Relaxed surfaces of YTiO3 (Pnma)

Miller indices refer to the conventional cell with roughly a = 5.7 Å, b = 7.6 Å, c = 5.3 Å. A slab's termination, or an adsorbate's site, needn't be the most stable one. Unless it was free, the lattice is the bulk crystal's, which may come from another functional.

A (100) slab with N added as an adsorbate (1 N, 24 O, 8 Ti and 8 Y atoms, net moment 5 μB), relaxed in RPBE with the first 28 atoms held:
41
Lattice="5.3773 0 0 0 7.7607 0 0 0 26.177" pbc="T T F"
O 3.578 4.07 6.646
O 3.578 7.571 6.646
O 0.554 5.821 7.212
Y 2.687 1.94 7.259
Ti 5.21 3.99 7.522
Ti 5.21 7.651 7.522
O 4.844 1.94 7.762
Y 2.667 5.821 7.798
O 1.667 0.466 8.691
O 1.667 3.415 8.691
O 4.442 4.29 9.346
O 4.442 7.351 9.346
Y 0.191 1.94 9.955
O 2.089 5.821 10.074
Ti 2.731 3.894 10.394
Ti 2.731 7.748 10.394
O 3.376 1.94 10.638
Y 5.313 5.821 10.84
O 1.09 0.451 11.548
O 1.09 3.429 11.548
O 3.779 4.331 12.129
O 3.779 7.31 12.129
Y 2.624 1.94 12.837
O 0.687 5.821 13.039
Ti 0.042 0.013 13.283
Ti 0.042 3.867 13.283
O 4.777 1.94 13.603
Y 2.88 5.821 13.722
O 1.643 0.502 14.26
O 1.604 3.418 14.253
O 4.371 7.169 14.902
O 4.246 4.336 15.274
O 1.906 5.893 15.565
Y 0.257 2.071 15.918
Ti 2.79 7.638 16.459
O 3.627 1.486 16.647
Ti 2.762 4.548 16.574
Y 0.072 5.977 16.715
O 1.072 0.253 17.025
O 1.117 3.872 17.139
N 3.371 6.033 17.543

A (100) slab with N added as an adsorbate (1 N, 24 O, 8 Ti and 8 Y atoms, net moment 5 μB), relaxed in RPBE with the first 28 atoms held:
41
Lattice="5.3773 0 0 0 7.7607 0 0 0 26.177" pbc="T T F"
O 3.578 4.07 6.646
O 3.578 7.571 6.646
O 0.554 5.821 7.212
Y 2.687 1.94 7.259
Ti 5.21 3.99 7.522
Ti 5.21 7.651 7.522
O 4.844 1.94 7.762
Y 2.667 5.821 7.798
O 1.667 0.466 8.691
O 1.667 3.415 8.691
O 4.442 4.29 9.346
O 4.442 7.351 9.346
Y 0.191 1.94 9.955
O 2.089 5.821 10.074
Ti 2.731 3.894 10.394
Ti 2.731 7.748 10.394
O 3.376 1.94 10.638
Y 5.313 5.821 10.84
O 1.09 0.451 11.548
O 1.09 3.429 11.548
O 3.779 4.331 12.129
O 3.779 7.31 12.129
Y 2.624 1.94 12.837
O 0.687 5.821 13.039
Ti 0.042 0.013 13.283
Ti 0.042 3.867 13.283
O 4.777 1.94 13.603
Y 2.88 5.821 13.722
O 1.642 0.447 14.196
O 1.769 3.438 14.287
O 4.415 4.382 14.887
O 4.415 7.3 14.93
O 2.253 5.694 15.828
Y 0.112 1.707 15.95
Ti 2.539 3.721 16.003
O 3.337 2.019 16.339
Ti 2.886 7.627 16.494
Y 0.086 5.914 16.638
O 1 3.589 16.93
O 1.078 0.126 17.022
N 3.858 6.92 17.715

A (100) slab (24 O, 8 Ti and 8 Y atoms, net moment 6 μB), relaxed in RPBE with the first 28 atoms held:
40
Lattice="5.3773 0 0 0 7.7607 0 0 0 26.177" pbc="T T F"
O 3.578 4.07 6.646
O 3.578 7.571 6.646
O 0.554 5.821 7.212
Y 2.687 1.94 7.259
Ti 5.21 3.99 7.522
Ti 5.21 7.651 7.522
O 4.844 1.94 7.762
Y 2.667 5.821 7.798
O 1.667 0.466 8.691
O 1.667 3.415 8.691
O 4.442 4.29 9.346
O 4.442 7.351 9.346
Y 0.191 1.94 9.955
O 2.089 5.821 10.074
Ti 2.731 3.894 10.394
Ti 2.731 7.748 10.394
O 3.376 1.94 10.638
Y 5.313 5.821 10.84
O 1.09 0.451 11.548
O 1.09 3.429 11.548
O 3.779 4.331 12.129
O 3.779 7.31 12.129
Y 2.624 1.94 12.837
O 0.687 5.821 13.039
Ti 0.042 0.013 13.283
Ti 0.042 3.867 13.283
O 4.777 1.94 13.603
Y 2.88 5.821 13.722
O 1.765 0.413 14.337
O 1.754 3.47 14.335
O 4.36 4.34 14.991
O 4.361 7.287 14.985
Y 5.362 1.943 15.873
O 2.136 5.821 15.895
Ti 2.523 0.122 16.165
Ti 2.521 3.775 16.159
Y 5.371 5.82 16.422
O 3.246 1.929 16.476
O 0.896 0.193 17.039
O 0.893 3.687 17.039
